Relaxed surfaces of Rb2VSe3 (C2/m)

Miller indices refer to the conventional cell with roughly a = 13.7 Å, b = 7.2 Å, c = 9.8 Å, beta = 123.4°. A slab's termination, or an adsorbate's site, needn't be the most stable one. Unless it was free, the lattice is the bulk crystal's, which may come from another functional.

A (11-1) slab (8 Rb, 12 Se and 4 V atoms), relaxed in r2SCAN:
24
Lattice="7.8049 0 0 -0.6863 8.9943 0 0 0 26.2463" pbc="T T F"
Rb 6.072 5.677 8.328
Se 3.383 3.566 8.503
Se 1.767 7.002 8.666
Rb 1.06 1.122 9.022
V 2.207 4.978 9.817
Se 5.125 8.553 9.805
V 3.139 7.664 10.502
Se 0.251 4.056 10.621
Rb 5.152 2.45 11.526
Se 3.576 5.632 11.643
Se 2.67 0.059 11.899
Rb 7.067 6.911 12.474
Rb 1.646 3.004 13.772
Se 6.73 0.862 14.347
Se 5.137 4.283 14.603
Rb 3.562 7.465 14.72
Se 0.657 5.859 15.625
V 5.574 2.251 15.744
Se 3.588 1.362 16.441
V 6.507 4.937 16.429
Rb -0.152 8.793 17.224
Se 6.946 2.913 17.58
Se 5.33 6.349 17.743
Rb 2.642 4.238 17.919

A (010) slab (24 Rb, 36 Se and 12 V atoms), relaxed in r2SCAN:
72
Lattice="11.4705 0 0 3.5185 19.7189 0 0 0 26.8905" pbc="T T F"
Se 11.461 0.012 8.004
Se 13.22 9.871 8.004
V 1.377 0.567 9.825
V 11.842 9.3 9.825
V 3.136 10.427 9.825
V 13.601 19.16 9.825
Se 8.207 0.76 9.892
Se 1.865 2.807 9.882
Rb 10.091 3.636 9.939
Se 11.354 7.061 9.871
Se 5.01 9.107 9.879
Se 9.966 10.619 9.892
Se 3.624 12.666 9.882
Rb 11.85 13.496 9.939
Se 13.114 16.92 9.871
Se 6.769 18.966 9.879
Rb 5.14 2.101 9.99
Rb 3.129 6.228 9.958
Rb 8.078 7.765 9.987
Rb 6.899 11.96 9.99
Rb 4.888 16.088 9.958
Rb 9.837 17.624 9.987
Se 6.598 4.937 11.538
Se 8.357 14.797 11.538
Se 11.468 -0.002 11.681
Se 13.227 9.858 11.681
Rb 8.325 1.096 13.449
Se 4.923 2.125 13.447
Rb 1.481 2.692 13.447
Se 9.833 4.267 13.436
V 5.294 4.369 13.448
V 7.912 5.501 13.443
Rb 11.725 7.178 13.443
Se 8.283 7.744 13.444
Rb 4.88 8.774 13.442
Rb 10.085 10.955 13.449
Se 6.682 11.985 13.447
Rb 3.24 12.551 13.447
Se 11.592 14.126 13.436
V 7.053 14.228 13.448
V 9.671 15.36 13.443
Rb 13.484 17.038 13.443
Se 10.042 17.604 13.444
Rb 6.64 18.633 13.442
Se 3.373 5.603 13.454
Se 5.132 15.462 13.454
Se 11.449 0.012 15.21
Se 13.208 9.872 15.21
Se 6.608 4.932 15.353
Se 8.367 14.792 15.353
Rb 5.128 2.105 16.903
Rb 10.077 3.642 16.933
Rb 8.066 7.769 16.9
Rb 6.887 11.964 16.903
Rb 11.836 13.501 16.933
Rb 9.825 17.629 16.9
Se 8.196 0.763 17.011
Se 1.851 2.809 17.02
Rb 3.115 6.234 16.951
Se 11.341 7.063 17.009
Se 4.999 9.11 16.998
Se 9.955 10.622 17.011
Se 3.611 12.669 17.02
Rb 4.874 16.093 16.951
Se 13.1 16.922 17.009
Se 6.758 18.97 16.998
V 1.364 0.569 17.065
V 11.829 9.302 17.066
V 3.124 10.429 17.065
V 13.588 19.162 17.066
Se 11.456 -0.001 18.887
Se 13.215 9.858 18.887

A (20-1) slab (16 Rb, 24 Se and 8 V atoms), relaxed in r2SCAN:
48
Lattice="9.0204 0 0 3.1421 13.2925 0 0 0 28.4149" pbc="T T F"
Rb 5.799 2.538 8.32
Se 4.087 5.756 8.262
Rb 2.86 9.185 8.32
Se 10.168 12.403 8.262
Rb 1.128 4.452 9.427
Rb 7.209 11.098 9.427
Se 2.837 1.235 9.533
Se 8.918 7.882 9.533
V 4.775 6.058 10.403
V 10.856 12.704 10.403
Se 8.276 1.696 10.779
Se 6.839 4.929 10.776
Se 5.336 8.342 10.779
Se 3.9 11.576 10.776
V 1.32 0.568 11.087
V 7.401 7.214 11.087
Se 3.249 5.385 11.965
Se 9.33 12.032 11.965
Rb 4.983 2.179 12.153
Rb 11.065 8.825 12.153
Se 2.01 0.87 13.248
Se 8.091 7.517 13.248
Rb 9.302 4.082 13.63
Rb 6.363 10.728 13.63
Rb 5.206 6.25 14.785
Rb 11.287 12.896 14.785
Se 6.417 2.815 15.167
Se 3.478 9.461 15.167
Rb 3.443 1.506 16.262
Rb 9.524 8.153 16.262
Se 2.239 4.946 16.45
Se 8.32 11.593 16.45
V 7.107 3.118 17.328
V 4.167 9.764 17.328
Se 9.172 1.99 17.636
Se 7.668 5.402 17.639
Se 6.232 8.636 17.636
Se 4.729 12.048 17.639
V 9.733 4.274 18.012
V 6.794 10.92 18.012
Se 5.59 2.45 18.882
Se 2.651 9.096 18.882
Rb 4.359 5.88 18.988
Rb 10.441 12.526 18.988
Rb 2.628 1.147 20.095
Rb 8.709 7.793 20.095
Se 1.4 4.575 20.153
Se 7.482 11.222 20.153

A (001) slab (16 Rb, 24 Se and 8 V atoms), relaxed in r2SCAN:
48
Lattice="7.8049 0 0 1.081 12.8855 0 0 0 30.5138" pbc="T T F"
Se 7.883 4.153 7.933
Se 4.521 10.596 7.933
Rb 1.933 1.016 8.224
Rb 6.376 7.459 8.224
Se 4.738 2.462 9.29
Se 1.376 8.905 9.29
V 6.704 3.522 9.759
Rb 2.712 5.515 9.831
V 3.342 9.965 9.759
Rb 7.155 11.958 9.831
Se 6.288 5.419 11.139
Se 2.926 11.862 11.139
Se 0.255 2.145 11.151
Se 4.697 8.588 11.151
V 7.603 4.019 12.533
V 4.241 10.462 12.533
Rb 3.712 1.977 12.654
Rb 8.155 8.42 12.654
Se 1.758 5.072 13.071
Se 6.201 11.515 13.071
Rb 0.218 0.131 14.096
Rb 4.661 6.573 14.096
Se 6.412 3.383 14.365
Se 3.051 9.826 14.365
Se 2.696 1.445 16.149
Se 7.138 7.888 16.149
Rb 1.085 4.698 16.418
Rb 5.528 11.14 16.418
Se 3.988 6.199 17.443
Se 8.431 12.642 17.443
Rb 5.396 2.851 17.86
Rb 2.034 9.294 17.86
V 1.505 0.809 17.981
V 5.948 7.252 17.981
Se 1.049 2.683 19.363
Se 7.263 5.852 19.375
Se 5.492 9.126 19.363
Se 3.901 12.295 19.375
Rb 3.034 5.756 20.683
Rb 7.477 12.199 20.683
V 2.404 1.306 20.755
V 6.847 7.749 20.755
Se 4.37 2.366 21.223
Se 1.008 8.809 21.223
Rb 7.175 3.812 22.289
Rb 3.813 10.255 22.289
Se 1.225 0.675 22.581
Se 5.668 7.118 22.581
